Relaxed structures from a DFT study of these cases:
- dimethylbis(methylcyclopentadienyl)hafnium adsorbed on a full inhibitor layer of acetic acid (bound by AcOH + OH* → C2H3O2* + H2O; 6.7 per nm²) on amorphous HfO2 with 6.7 OH per nm²
- the reaction [C2H3O2]* + Hf(MeCp)2Me2 → Me* + [C2H3O2]Hf(MeCp)2Me* (Hf(MeCp)2Me2 = dimethylbis(methylcyclopentadienyl)hafnium) at a full inhibitor layer of acetic acid (bound by AcOH + OH* → C2H3O2* + H2O; 6.7 per nm²) on amorphous HfO2 with 6.7 OH per nm²
- dimethylbis(methylcyclopentadienyl)hafnium adsorbed on a full inhibitor layer of acetic acid (bound by AcOH + OH* → C2H3O2* + H2O; 6.7 per nm²), less one molecule per cell, on amorphous HfO2 with 6.7 OH per nm²
- the reaction O-H* + Hf(MeCp)2Me2 → O-Hf(MeCp)2Me* + CH4 (Hf(MeCp)2Me2 = dimethylbis(methylcyclopentadienyl)hafnium) at a full inhibitor layer of acetic acid (bound by AcOH + OH* → C2H3O2* + H2O; 6.7 per nm²), less one molecule per cell, on amorphous HfO2 with 6.7 OH per nm²
- the reaction [C2H3O2]* + Hf(MeCp)2Me2 → Me* + [C2H3O2]Hf(MeCp)2Me* (Hf(MeCp)2Me2 = dimethylbis(methylcyclopentadienyl)hafnium) at a full inhibitor layer of acetic acid (bound by AcOH + OH* → C2H3O2* + H2O; 6.7 per nm²), less one molecule per cell, on amorphous HfO2 with 6.7 OH per nm²
- the reaction O-H* + Hf(MeCp)2Me2 → O-Hf(MeCp)Me2* + MeCpH (Hf(MeCp)2Me2 = dimethylbis(methylcyclopentadienyl)hafnium) at a full inhibitor layer of acetic acid (bound by AcOH + OH* → C2H3O2* + H2O; 6.7 per nm²), less one molecule per cell, on amorphous HfO2 with 6.7 OH per nm²

They can include metastable forms and reference structures, such as a clean host or a free molecule. Learned potentials proposed many of the starting structures, and made any amorphous part.

A slab (C14H28Hf28O70), relaxed in r2SCAN+rVV10 with the first 49 atoms held:
140
Lattice="11.0452 0 0 -0.3012 10.8186 0 0 0 30" pbc="T T F"
H 3.936 6.808 6
O 4.147 7.473 6.655
H 0.503 1.544 7.021
H 2.618 3.776 7.005
O 1.034 0.885 7.479
O 1.971 3.436 7.627
H 6.892 8.544 7.691
O 1.544 9.102 7.87
O 9.528 8.735 8.066
Hf 3.057 7.979 8.209
H 4.377 10.627 8.22
O 2.018 6.307 8.3
O 4.565 9.685 8.312
O 6.901 8.257 8.61
Hf -0.088 9.996 8.559
O 10.165 4.413 8.75
Hf 2.333 1.742 8.914
O 4.261 1.958 8.916
Hf 1.026 4.792 8.981
H 6.879 6.044 8.958
O 9.872 0.572 9.287
O 6.962 5.309 9.578
O 7.571 2.533 9.751
Hf 8.725 8.243 9.782
O 1.72 0.124 9.932
Hf 5.617 9.168 10.042
O 1.548 3.061 10.13
Hf 8.717 4.309 10.109
O 3.958 7.954 10.117
Hf 5.618 2.347 10.356
O 9.403 6.454 10.389
O 10.53 9.066 10.431
O 5.564 0.263 10.567
Hf 8.797 1.012 10.78
O 7.66 9.826 10.836
O 0.983 5.385 10.872
O 5.046 4.194 10.951
O 6.887 7.56 10.973
O 9.74 2.813 11.216
Hf 6.206 5.764 11.69
O 1.466 8.172 11.661
Hf 0.733 10.249 11.7
Hf -0.152 6.857 11.828
Hf 0.517 3.438 11.92
O 7.726 4.499 11.956
O 4.279 2.079 12.061
O 6.846 1.814 12.203
Hf 3.387 7.977 12.179
O 5.192 9.052 12.168
O 9.968 0.177 12.233
O 0.995 1.478 12.311
O 4.179 6.107 12.334
O 10.291 5.02 12.569
O 2.811 10.148 12.559
Hf 5.205 0.302 12.671
Hf 3.99 4.009 12.658
O 9.408 8.097 12.795
Hf 7.406 8.699 12.773
O 2.111 3.822 13.225
O 6.77 6.852 13.466
O 6.686 10.458 13.531
Hf 7.399 3.089 13.673
O 5.624 4.136 13.704
O 0.418 9.899 13.698
O 0.444 6.81 13.91
Hf 10.775 1.062 13.951
O 8.813 1.721 14.226
O -0.066 3.115 14.217
O 3.002 8.051 14.245
O 4.334 0.344 14.544
Hf 10.182 5.083 14.541
Hf 2.227 10.053 14.644
O 8.223 4.65 14.785
Hf 10.133 8.623 14.875
O 7.945 8.771 14.875
O 1.623 1.21 15.017
H 5.74 4.857 14.965
Hf 7.952 0.148 15.235
O 6.479 1.825 15.173
Hf 1.802 3.308 15.235
O 3.125 5.147 15.227
O 9.65 10.579 15.319
Hf 7.41 6.686 15.401
Hf 1.811 6.811 15.42
O 9.43 6.753 15.385
O 0.708 4.989 15.8
O 1.016 8.674 15.779
O 5.876 5.309 15.882
O 3.842 2.906 16.149
O 5.702 7.96 16.126
Hf 4.92 1.227 16.264
O 5.882 10.159 16.368
O 3.046 10.389 16.689
C 5.671 8.968 16.837
Hf 4.215 4.79 16.896
O 9.685 8.627 17.128
O 8.211 0.863 17.261
O 1.203 2.806 17.283
O 3.323 6.733 17.347
O 7.904 7.289 17.42
H 0.776 0.258 17.676
O 1.173 6.886 17.706
C 2.858 0.131 17.764
C 8.943 7.913 17.832
O 6.219 1.609 17.945
C 7.447 1.368 18.131
H 1.035 9.478 18.077
O 2.599 4.245 18.244
C 2.311 6.86 18.177
O 3.559 1.017 18.28
C 1.632 3.421 18.288
C 5.453 8.885 18.315
C 1.224 10.534 18.265
O 7.571 4.475 18.567
O 5.363 4.846 18.59
H 5.164 7.88 18.605
H 4.727 9.629 18.644
H 6.406 9.142 18.786
C 6.571 4.903 19.109
C 9.266 7.753 19.293
H 1.114 10.808 19.313
H 8.708 2.519 19.36
C 8.044 1.66 19.473
H 9.445 6.692 19.479
H 0.306 2.349 19.58
C 0.963 3.213 19.61
C 2.601 7.019 19.63
H 10.143 8.337 19.56
H 8.637 0.804 19.797
H 0.364 4.104 19.824
H 2.986 8.027 19.801
H 3.371 6.307 19.93
H 8.411 8.046 19.905
H 7.274 1.905 20.199
H 1.692 6.881 20.21
H 1.711 3.113 20.395
H 6.29 6.59 20.389
C 6.596 5.545 20.477
H 7.592 5.495 20.91
H 5.874 5.051 21.129

A slab (C28H48Hf29O70), relaxed in r2SCAN+rVV10 with the first 49 atoms held:
175
Lattice="11.0452 0 0 -0.3012 10.8186 0 0 0 32.5" pbc="T T F"
H 3.936 6.808 6
O 4.147 7.473 6.655
H 0.503 1.544 7.021
H 2.618 3.776 7.005
O 1.034 0.885 7.479
O 1.971 3.436 7.627
H 6.892 8.544 7.691
O 1.544 9.102 7.869
O 9.528 8.735 8.066
Hf 3.057 7.979 8.209
H 4.377 10.627 8.22
O 2.018 6.307 8.3
O 4.565 9.685 8.312
O 6.901 8.257 8.61
Hf -0.088 9.996 8.559
O 10.165 4.413 8.75
Hf 2.333 1.742 8.914
O 4.261 1.958 8.916
Hf 1.026 4.792 8.981
H 6.879 6.044 8.958
O 9.872 0.572 9.287
O 6.962 5.309 9.578
O 7.571 2.533 9.751
Hf 8.725 8.243 9.782
O 1.72 0.124 9.932
Hf 5.617 9.168 10.042
O 1.548 3.061 10.13
Hf 8.717 4.309 10.109
O 3.958 7.954 10.117
Hf 5.618 2.347 10.356
O 9.403 6.454 10.389
O 10.53 9.066 10.431
O 5.564 0.263 10.567
Hf 8.797 1.012 10.78
O 7.66 9.826 10.836
O 0.983 5.385 10.872
O 5.046 4.194 10.951
O 6.887 7.56 10.973
O 9.74 2.813 11.216
Hf 6.206 5.764 11.69
O 1.466 8.172 11.661
Hf 0.733 10.249 11.7
Hf -0.152 6.857 11.828
Hf 0.517 3.438 11.92
O 7.726 4.499 11.956
O 4.279 2.079 12.061
O 6.846 1.814 12.203
Hf 3.387 7.977 12.179
O 5.192 9.052 12.168
O 9.981 0.183 12.22
O 1.008 1.484 12.305
O 4.184 6.107 12.335
O 10.285 5.027 12.555
O 2.815 10.168 12.576
Hf 5.187 0.296 12.673
Hf 4.002 4.009 12.672
O 9.399 8.097 12.777
Hf 7.398 8.688 12.774
O 2.118 3.858 13.24
O 6.767 6.832 13.474
O 6.68 10.465 13.503
Hf 7.419 3.105 13.643
O 5.634 4.116 13.713
O 0.416 9.891 13.679
Hf 10.78 1.079 13.941
O 0.418 6.851 13.919
O 8.812 1.711 14.21
O -0.063 3.126 14.192
O 3.014 8.046 14.223
Hf 10.185 5.092 14.524
O 4.331 0.283 14.632
Hf 2.193 10.089 14.643
O 8.225 4.633 14.803
Hf 10.133 8.594 14.849
O 7.952 8.77 14.85
O 1.625 1.198 15
H 5.719 4.734 15.129
Hf 7.969 0.112 15.198
O 6.508 1.848 15.177
Hf 1.853 3.335 15.26
O 9.666 10.566 15.288
O 3.143 5.136 15.357
Hf 7.372 6.626 15.414
O 9.392 6.742 15.374
Hf 1.865 6.8 15.416
O 0.708 5.023 15.76
O 1.08 8.731 15.763
O 5.895 5.176 16.02
O 3.798 2.887 16.099
O 5.693 7.9 16.09
Hf 4.964 1.308 16.227
O 5.875 10.106 16.247
C 5.646 8.944 16.759
O 9.684 8.631 17.072
O 3.251 0.053 17.16
O 8.268 0.805 17.228
O 1.04 2.857 17.236
Hf 4.229 4.82 17.159
H 0.604 0.375 17.298
O 3.186 6.861 17.309
O 7.9 7.313 17.404
H 0.646 9.535 17.646
O 1.034 6.997 17.651
C 8.932 7.949 17.8
O 6.224 1.294 17.972
C 1.143 3.849 18.022
C 0.759 10.546 18.05
C 7.486 1.243 18.11
O 2.22 4.5 18.135
C 2.173 6.995 18.126
C 2.495 0.039 18.178
H 10.514 5.07 18.162
C 5.351 8.926 18.225
H 5.083 7.928 18.547
H 4.584 9.66 18.465
O 5.348 5.865 18.609
H 6.269 9.247 18.73
C -0.064 4.296 18.78
H 4.044 2.373 18.888
C 4.573 3.33 18.88
H 10.265 3.49 18.903
O 7.334 4.909 19.049
H 0.246 10.627 19.004
H 5.609 3.161 19.158
O 2.985 0.245 19.349
C 6.392 5.628 19.349
C 9.232 7.892 19.275
C 8.08 1.759 19.381
H 8.009 2.853 19.354
H 10.278 8.134 19.449
H 9.12 1.453 19.457
C 2.446 7.207 19.573
H 4.13 3.945 19.675
H 0.194 4.747 19.736
H 8.987 6.903 19.66
H 2.702 8.26 19.714
H 8.607 8.624 19.796
H 3.305 6.611 19.882
H 5.623 0.435 19.999
H 0.296 1.666 20.042
H 7.516 1.422 20.249
H 2.304 3.433 20.22
H 1.562 6.981 20.163
H 6.428 7.429 20.513
C 6.357 6.352 20.683
C 0.846 1.903 20.938
C 5.335 0.282 21.028
C 1.906 2.839 21.027
H 4.596 8.922 21.125
H 5.404 6.167 21.185
H 7.181 6.036 21.319
H 0.566 9.466 21.283
Hf 2.9 0.585 21.387
C 4.619 9.887 21.611
H 5.371 2.355 21.813
H 2.037 8.63 21.786
C 1.455 9.541 21.921
C 5.152 1.311 21.977
H 4.035 4.198 22.122
C 0.659 1.339 22.216
C 2.372 2.871 22.36
H 10.98 0.586 22.479
C 3.359 3.849 22.903
C 4.208 10.142 22.948
H 1.097 9.538 22.955
C 1.617 1.911 23.088
C 4.647 0.713 23.166
H 2.831 4.722 23.296
H 3.402 8.232 23.504
H 3.954 3.436 23.719
C 3.828 9.122 23.967
H 4.426 1.22 24.093
H 1.729 1.687 24.139
H 4.712 8.811 24.53
H 3.102 9.514 24.681
